Relaxed structures: Fm-3m Ir(100) on Pm-3m HoMg(100)

2 cells of Ir(100) on 1 of HoMg(100), with [010] along [010]; the film is strained by −1.8% and −1.8% in the plane and +1.4% along its normal. The learned potential PET-MAD placed the film on the substrate, for up to three pairs of terminations. DFT then relaxed up to 6 Å on each side of the interface, with the rest of the substrate held and the rest of the film rigid, and the same atoms of each slab alone.

The interface (Ho4Ir14Mg4), relaxed in r2SCAN+rVV10:
22
Lattice="3.7637 0 0 0 3.7637 0 0 0 40.96" pbc="T T F"
Mg 1.882 1.882 6.816
Ho 3.762 0 8.789
Mg 1.883 1.881 10.717
Ho 0 0 12.609
Mg 1.882 1.882 14.491
Ho 0 3.761 16.368
Mg 1.882 1.876 18.2
Ho 3.763 3.751 20.404
Ir 3.76 1.863 22.537
Ir 1.878 3.745 22.537
Ir 1.878 1.863 24.404
Ir 3.76 3.745 24.49
Ir 3.759 1.863 26.408
Ir 1.878 3.745 26.408
Ir 1.878 1.863 28.352
Ir 3.76 3.744 28.352
Ir 3.76 1.862 30.306
Ir 1.878 3.743 30.306
Ir 1.88 1.861 32.254
Ir 3.761 3.743 32.254
Ir 0 1.861 34.116
Ir 1.882 3.742 34.116

The strained slab of Fm-3m Ir(100) alone (Ir14), relaxed in r2SCAN+rVV10:
14
Lattice="3.7637 0 0 0 3.7637 0 0 0 25.6" pbc="T T F"
Ir 3.758 1.86 7.044
Ir 1.876 3.741 7.044
Ir 1.876 1.86 8.892
Ir 3.758 3.741 8.892
Ir 3.758 1.86 10.88
Ir 1.876 3.741 10.88
Ir 1.876 1.86 12.799
Ir 3.758 3.741 12.799
Ir 3.758 1.859 14.754
Ir 1.876 3.74 14.754
Ir 1.878 1.858 16.701
Ir 3.76 3.74 16.701
Ir 3.762 1.857 18.563
Ir 1.881 3.739 18.563

The interface (Ho4Ir14Mg4), relaxed in r2SCAN+rVV10:
22
Lattice="3.7637 0 0 0 3.7637 0 0 0 40.32" pbc="T T F"
Ho 3.761 0.002 7.211
Mg 1.881 1.885 9.067
Ho 3.758 0.002 10.983
Mg 1.882 1.882 12.902
Ho 0 0 14.784
Mg 1.882 1.881 16.733
Ho 0 3.762 18.727
Mg 1.882 1.88 19.792
Ir 0 1.88 21.539
Ir 1.882 3.762 21.539
Ir 0 3.762 23.422
Ir 1.882 1.88 23.452
Ir 0 1.88 25.398
Ir 1.882 3.762 25.398
Ir 1.882 1.88 27.34
Ir 0 3.762 27.34
Ir 0 1.879 29.295
Ir 1.882 3.761 29.295
Ir 1.884 1.878 31.242
Ir 0.002 3.76 31.242
Ir 0.005 1.878 33.105
Ir 1.887 3.76 33.105
